Relaxed structures from a DFT study of one W atom on free-standing monolayer 1H-WSe2 with two Se vacancies, one in each face and as close as they can be

They can include metastable forms and reference structures, such as a clean host or a free molecule. Learned potentials proposed many of the starting structures, and made any amorphous part.

A slab (Se52W28), relaxed in r2SCAN+rVV10:
80
Lattice="14.8463 8.5715 0 -14.8463 8.5715 0 0 0 17" pbc="T T F"
Se 1.624 2.975 6.745
Se -1.766 14.246 6.744
Se 3.307 5.77 6.845
Se -3.346 11.391 6.845
Se 4.938 2.866 6.854
Se -9.951 5.744 6.918
Se -6.619 5.699 6.903
Se -3.287 5.658 6.891
Se -0.01 5.734 6.872
Se 6.598 5.735 6.858
Se 9.873 5.71 6.871
Se -4.982 8.532 6.872
Se -11.656 8.596 6.91
Se -8.304 8.569 6.89
Se -1.669 8.559 6.858
Se 1.653 8.6 6.858
Se 4.965 8.617 6.872
Se 8.301 8.586 6.891
Se -6.623 11.409 6.858
Se -0.015 11.431 6.853
Se 9.954 11.394 6.918
Se 3.272 11.475 6.889
Se 6.6 11.451 6.903
Se 1.573 14.365 6.909
Se -1.529 2.719 6.957
Se 11.725 8.533 6.956
W 1.616 1.192 8.526
W 6.587 3.822 8.519
W 3.295 3.862 8.497
W -1.657 6.668 8.539
W 1.65 6.7 8.522
W 4.953 6.701 8.523
W 8.242 6.669 8.539
W -6.63 9.51 8.537
W -3.328 9.5 8.523
W -0.018 9.525 8.519
W -9.951 9.559 8.544
W 3.294 9.555 8.537
W -4.979 12.361 8.522
W -1.699 12.356 8.497
W 1.591 12.407 8.544
W -0.225 15.145 8.525
W -3.227 3.761 8.568
W 0.074 3.842 8.551
W -4.95 6.638 8.55
W -8.284 6.672 8.568
W 6.621 9.536 8.55
W 9.975 9.483 8.567
W 4.924 12.407 8.568
W 8.267 12.368 8.566
W -3.292 15.155 8.55
W 3.245 15.268 8.594
W 13.42 9.393 8.703
W 0.446 16.883 10.067
Se 4.934 2.902 10.182
Se 1.691 2.962 10.247
Se -6.605 5.708 10.221
Se -3.281 5.686 10.214
Se 6.586 5.725 10.193
Se 0.01 5.757 10.205
Se 3.307 5.757 10.182
Se -11.648 8.635 10.248
Se -8.294 8.594 10.213
Se -4.97 8.554 10.199
Se -1.667 8.574 10.193
Se 1.641 8.595 10.192
Se 4.952 8.596 10.199
Se 8.28 8.568 10.214
Se -6.625 11.422 10.192
Se -3.334 11.398 10.182
Se -0.048 11.416 10.181
Se 6.599 11.435 10.221
Se 9.948 11.398 10.218
Se 3.256 11.454 10.213
Se -1.722 14.195 10.246
Se -4.983 14.253 10.205
Se 1.542 14.339 10.247
Se 4.916 14.303 10.243
Se -1.541 2.796 10.256
Se 11.652 8.505 10.255

A slab (Se52W28), relaxed in r2SCAN+rVV10:
80
Lattice="14.8463 8.5715 0 -14.8463 8.5715 0 0 0 17" pbc="T T F"
Se -1.594 2.836 6.819
Se 1.591 2.837 6.818
Se -4.929 2.869 6.818
Se 4.927 2.869 6.817
Se -9.904 5.741 6.828
Se -6.598 5.736 6.811
Se -3.288 5.724 6.812
Se -0.001 5.732 6.829
Se 3.286 5.725 6.812
Se 6.595 5.737 6.811
Se 9.901 5.741 6.828
Se -11.616 8.568 6.817
Se -8.267 8.592 6.812
Se -4.95 8.595 6.81
Se -1.651 8.598 6.811
Se 1.648 8.598 6.811
Se 4.948 8.595 6.81
Se 8.265 8.592 6.812
Se 11.613 8.568 6.818
Se -6.602 11.452 6.811
Se -3.295 11.47 6.812
Se -0.001 11.476 6.818
Se 3.292 11.47 6.812
Se 6.6 11.452 6.811
Se -1.641 14.381 6.818
Se 1.638 14.381 6.817
W 1.638 0.971 8.549
W -6.593 3.829 8.475
W -3.278 3.822 8.48
W -0.001 3.838 8.509
W 3.276 3.822 8.48
W 6.59 3.829 8.475
W -11.545 6.688 8.508
W -8.247 6.689 8.482
W -4.943 6.686 8.474
W -1.651 6.693 8.483
W 1.649 6.693 8.483
W 4.941 6.686 8.474
W 8.244 6.689 8.483
W 11.542 6.688 8.508
W -9.92 9.534 8.479
W -6.607 9.544 8.474
W 6.605 9.544 8.474
W 9.917 9.534 8.48
W -3.3 9.556 8.474
W -0.001 9.555 8.475
W 3.297 9.556 8.474
W -4.952 12.403 8.482
W -1.652 12.43 8.479
W 1.649 12.43 8.479
W 4.95 12.403 8.482
W -0.001 15.273 8.549
W -1.641 0.97 8.55
W -0.001 0.024 10.103
Se -4.943 2.877 10.135
Se 4.94 2.877 10.135
Se -6.591 5.735 10.141
Se -3.298 5.732 10.145
Se 3.296 5.732 10.144
Se 6.589 5.734 10.141
Se -8.256 8.596 10.144
Se -4.95 8.595 10.135
Se -1.652 8.605 10.141
Se 1.65 8.605 10.141
Se 4.948 8.595 10.135
Se 8.253 8.596 10.144
Se -6.607 11.447 10.141
Se 6.605 11.447 10.141
Se -3.297 11.457 10.144
Se -0.001 11.461 10.135
Se 3.294 11.457 10.144
Se -1.639 2.867 10.19
Se 1.637 2.867 10.189
Se -9.882 5.728 10.158
Se 9.879 5.728 10.159
Se -0.001 5.758 10.159
Se -11.567 8.593 10.188
Se 11.564 8.592 10.189
Se -1.644 14.327 10.189
Se 1.642 14.327 10.189

A slab (Se52W28), relaxed in r2SCAN+rVV10:
80
Lattice="14.8463 8.5715 0 -14.8463 8.5715 0 0 0 17" pbc="T T F"
Se -1.627 2.976 6.744
Se 1.761 14.246 6.745
Se -3.311 5.771 6.845
Se 3.342 11.392 6.845
Se 4.888 2.823 6.918
Se -4.941 2.866 6.854
Se -9.878 5.711 6.872
Se -6.602 5.735 6.858
Se 0.006 5.735 6.872
Se 3.283 5.659 6.891
Se 6.615 5.7 6.904
Se 9.948 5.744 6.918
Se 4.979 8.533 6.873
Se -8.306 8.586 6.892
Se -4.969 8.617 6.873
Se -1.657 8.601 6.858
Se 1.666 8.559 6.858
Se 8.301 8.569 6.89
Se 11.654 8.596 6.91
Se 0.011 11.431 6.854
Se 6.62 11.409 6.858
Se -6.604 11.451 6.903
Se -3.276 11.475 6.89
Se -1.577 14.364 6.909
Se 1.525 2.721 6.956
Se -11.73 8.534 6.957
W -1.618 1.193 8.525
W -6.59 3.822 8.52
W -3.298 3.862 8.497
W -8.246 6.67 8.54
W -4.957 6.701 8.523
W -1.654 6.701 8.522
W 1.653 6.668 8.539
W 0.014 9.525 8.519
W 3.325 9.501 8.523
W 6.627 9.511 8.537
W -3.298 9.555 8.537
W 9.948 9.559 8.544
W -1.595 12.407 8.544
W 1.694 12.356 8.497
W 4.975 12.361 8.522
W 0.219 15.144 8.525
W -0.077 3.843 8.55
W 3.223 3.762 8.568
W 6.576 3.797 8.566
W 4.947 6.639 8.55
W 8.281 6.673 8.568
W 11.599 6.695 8.595
W -9.979 9.483 8.568
W -6.625 9.537 8.55
W -4.928 12.406 8.568
W 3.288 15.155 8.551
W 1.421 0.824 8.703
W 14.396 8.313 10.068
Se 4.895 2.827 10.218
Se -4.938 2.902 10.182
Se -1.694 2.963 10.247
Se -6.59 5.725 10.193
Se 3.278 5.686 10.214
Se 6.601 5.709 10.221
Se 9.927 5.731 10.243
Se -3.31 5.757 10.182
Se -0.013 5.758 10.205
Se -8.284 8.568 10.214
Se -4.956 8.596 10.199
Se -1.645 8.595 10.192
Se 1.663 8.575 10.193
Se 4.966 8.554 10.199
Se 8.291 8.594 10.213
Se 11.646 8.635 10.248
Se -6.603 11.435 10.221
Se 0.044 11.416 10.182
Se 3.33 11.398 10.182
Se 6.621 11.422 10.192
Se -3.26 11.454 10.213
Se 1.717 14.195 10.247
Se -1.547 14.337 10.248
Se 4.978 14.253 10.205
Se 1.538 2.798 10.256
Se -11.658 8.506 10.256

A slab (Se52W28, net moment 2 μB), relaxed in r2SCAN+rVV10:
80
Lattice="14.8463 8.5715 0 -14.8463 8.5715 0 0 0 17" pbc="T T F"
Se -11.27 8.481 6.665
Se 11.266 8.481 6.667
Se -1.64 2.714 6.842
Se 1.641 2.718 6.842
Se -9.84 5.683 6.839
Se -6.554 5.7 6.831
Se -3.272 5.667 6.836
Se -0.001 5.718 6.786
Se 3.27 5.668 6.836
Se 6.551 5.7 6.831
Se 9.837 5.682 6.84
Se -8.112 8.544 6.817
Se 8.109 8.544 6.818
Se -4.87 8.568 6.832
Se -1.627 8.585 6.843
Se 1.624 8.586 6.843
Se 4.868 8.568 6.832
Se -9.857 11.41 6.838
Se -6.578 11.413 6.827
Se 6.576 11.413 6.827
Se 9.855 11.41 6.839
Se -3.263 11.488 6.834
Se 3.261 11.487 6.834
Se -0.002 11.528 6.852
Se -1.613 14.496 6.873
Se 1.612 14.492 6.869
W -0.004 1.113 8.499
W -3.316 3.759 8.5
W 3.315 3.761 8.499
W -0.001 3.896 8.499
W -1.624 6.643 8.499
W 1.621 6.643 8.499
W -11.442 6.726 8.498
W -8.181 6.654 8.499
W -4.899 6.655 8.499
W 4.897 6.655 8.5
W 8.178 6.653 8.5
W 11.437 6.727 8.5
W -12.594 9.383 8.497
W 12.588 9.383 8.502
W -9.74 9.482 8.499
W -6.514 9.51 8.499
W 6.511 9.511 8.5
W 9.736 9.482 8.501
W -3.257 9.564 8.499
W -0.001 9.579 8.499
W 3.254 9.563 8.5
W -8.232 12.369 8.5
W -4.954 12.364 8.5
W 4.951 12.364 8.499
W 8.23 12.369 8.5
W -1.65 12.505 8.499
W 1.647 12.505 8.499
W 0.005 15.564 8.498
Se -0.002 11.528 10.146
Se -1.612 14.495 10.125
Se 1.613 14.493 10.128
Se -1.642 2.716 10.158
Se 1.64 2.715 10.155
Se -9.841 5.683 10.158
Se -6.554 5.7 10.168
Se -3.272 5.668 10.162
Se -0.001 5.718 10.213
Se 3.269 5.668 10.163
Se 6.551 5.7 10.169
Se 9.837 5.682 10.16
Se -8.112 8.544 10.181
Se 8.108 8.544 10.182
Se -4.871 8.568 10.167
Se -1.627 8.585 10.156
Se 1.624 8.586 10.156
Se 4.868 8.569 10.168
Se -9.857 11.409 10.16
Se -6.578 11.413 10.172
Se 6.575 11.414 10.172
Se 9.854 11.41 10.161
Se -3.263 11.488 10.165
Se 3.26 11.488 10.165
Se -11.271 8.481 10.331
Se 11.265 8.48 10.335

A slab (Se52W28, net moment 2 μB), relaxed in r2SCAN+rVV10:
80
Lattice="14.8463 8.5715 0 -14.8463 8.5715 0 0 0 17" pbc="T T F"
Se -11.458 8.493 6.743
Se 11.455 8.498 6.748
Se -8.198 8.556 6.846
Se 8.19 8.555 6.846
Se -1.626 2.76 6.908
Se 1.61 2.752 6.913
Se -6.575 5.708 6.858
Se -3.276 5.675 6.89
Se -0.006 5.658 6.92
Se 3.265 5.671 6.891
Se 6.565 5.708 6.859
Se -4.904 8.569 6.873
Se -1.633 8.568 6.904
Se 1.623 8.566 6.905
Se 4.895 8.567 6.873
Se -9.899 11.42 6.854
Se -6.583 11.425 6.859
Se 6.574 11.422 6.858
Se 9.888 11.421 6.854
Se -3.263 11.474 6.893
Se -0.005 11.5 6.919
Se 3.254 11.472 6.892
Se -4.966 14.274 6.873
Se 4.959 14.271 6.872
Se -1.594 14.465 6.958
Se 1.59 14.463 6.956
W 3.298 3.749 8.545
W -3.311 3.754 8.545
W -8.221 6.655 8.523
W -4.928 6.653 8.538
W 4.917 6.65 8.538
W 8.213 6.656 8.523
W -13.007 9.372 8.525
W 13.001 9.39 8.528
W -9.858 9.499 8.498
W -6.569 9.517 8.524
W 6.56 9.515 8.523
W 9.848 9.5 8.498
W -8.247 12.37 8.52
W -4.952 12.381 8.54
W 4.944 12.378 8.54
W 8.236 12.371 8.52
W -0.011 3.753 8.596
W -1.644 6.639 8.569
W 1.633 6.637 8.569
W -11.482 6.719 8.551
W 11.478 6.721 8.552
W -3.28 9.543 8.551
W 3.271 9.542 8.551
W -0.005 9.552 8.567
W -1.649 12.474 8.569
W 1.641 12.472 8.568
W -0.001 15.502 8.703
W -0.001 0.521 10.068
Se 1.646 2.739 10.246
Se -9.857 5.705 10.206
Se -6.586 5.701 10.193
Se -3.303 5.671 10.214
Se -0.006 5.683 10.244
Se 3.292 5.667 10.214
Se 6.576 5.7 10.193
Se 9.85 5.708 10.206
Se -11.437 8.557 10.248
Se -8.21 8.562 10.182
Se -4.929 8.569 10.2
Se -1.648 8.575 10.222
Se 1.638 8.574 10.221
Se 4.92 8.567 10.2
Se 8.201 8.562 10.183
Se 11.431 8.562 10.247
Se -9.87 11.398 10.182
Se -6.599 11.419 10.194
Se 6.589 11.417 10.193
Se 9.858 11.4 10.182
Se -3.29 11.465 10.215
Se -0.004 11.493 10.219
Se 3.281 11.463 10.215
Se -1.666 2.748 10.251
Se -1.656 14.417 10.257
Se 1.65 14.414 10.255

A slab (Se52W28, net moment 2 μB), relaxed in r2SCAN+rVV10:
80
Lattice="14.8463 8.5715 0 -14.8463 8.5715 0 0 0 17" pbc="T T F"
Se -1.544 2.797 6.744
Se 11.651 8.505 6.744
Se 4.931 2.901 6.818
Se 1.687 2.962 6.752
Se -6.608 5.708 6.779
Se -3.285 5.685 6.785
Se 6.583 5.724 6.807
Se 0.007 5.758 6.794
Se 3.304 5.757 6.818
Se -11.655 8.633 6.753
Se -8.298 8.593 6.787
Se -4.973 8.553 6.8
Se -1.67 8.574 6.807
Se 1.638 8.594 6.807
Se 4.95 8.595 6.8
Se 8.278 8.567 6.785
Se -6.628 11.421 6.807
Se -3.337 11.398 6.817
Se -0.05 11.415 6.818
Se 6.596 11.434 6.778
Se 9.945 11.398 6.781
Se 3.253 11.453 6.787
Se -1.723 14.195 6.753
Se -4.985 14.253 6.794
Se 1.54 14.335 6.751
Se 4.913 14.302 6.756
W 0.445 16.884 6.932
W 13.419 9.394 8.297
W -3.23 3.761 8.432
W 0.071 3.843 8.449
W -4.953 6.638 8.449
W -8.288 6.672 8.431
W 6.618 9.536 8.449
W 9.972 9.482 8.431
W 4.922 12.405 8.431
W 8.264 12.368 8.433
W -3.294 15.155 8.449
W 3.24 15.264 8.405
W 1.609 1.194 8.475
W 6.583 3.821 8.48
W 3.291 3.861 8.503
W -1.66 6.668 8.46
W 1.647 6.7 8.477
W 4.951 6.7 8.477
W 8.239 6.669 8.46
W -6.634 9.51 8.462
W -3.332 9.5 8.477
W -0.021 9.524 8.48
W -9.956 9.558 8.456
W 3.291 9.554 8.463
W -4.982 12.36 8.477
W -1.701 12.355 8.502
W 1.589 12.405 8.456
W -0.224 15.143 8.474
Se -1.532 2.72 10.043
Se 11.723 8.534 10.042
Se 4.934 2.865 10.146
Se -6.622 5.699 10.096
Se -3.29 5.658 10.108
Se -0.013 5.735 10.128
Se 6.596 5.734 10.141
Se 9.871 5.71 10.128
Se -4.985 8.532 10.127
Se -11.661 8.595 10.089
Se -8.308 8.568 10.11
Se -1.673 8.558 10.141
Se 1.65 8.6 10.142
Se 4.962 8.616 10.127
Se 8.299 8.585 10.108
Se -6.626 11.408 10.141
Se -0.018 11.43 10.146
Se 6.597 11.45 10.096
Se 9.951 11.394 10.082
Se 3.27 11.474 10.11
Se 4.892 14.314 10.081
Se 1.571 14.362 10.091
Se 3.304 5.77 10.154
Se -3.349 11.391 10.154
Se 1.621 2.977 10.256
Se -1.768 14.246 10.254
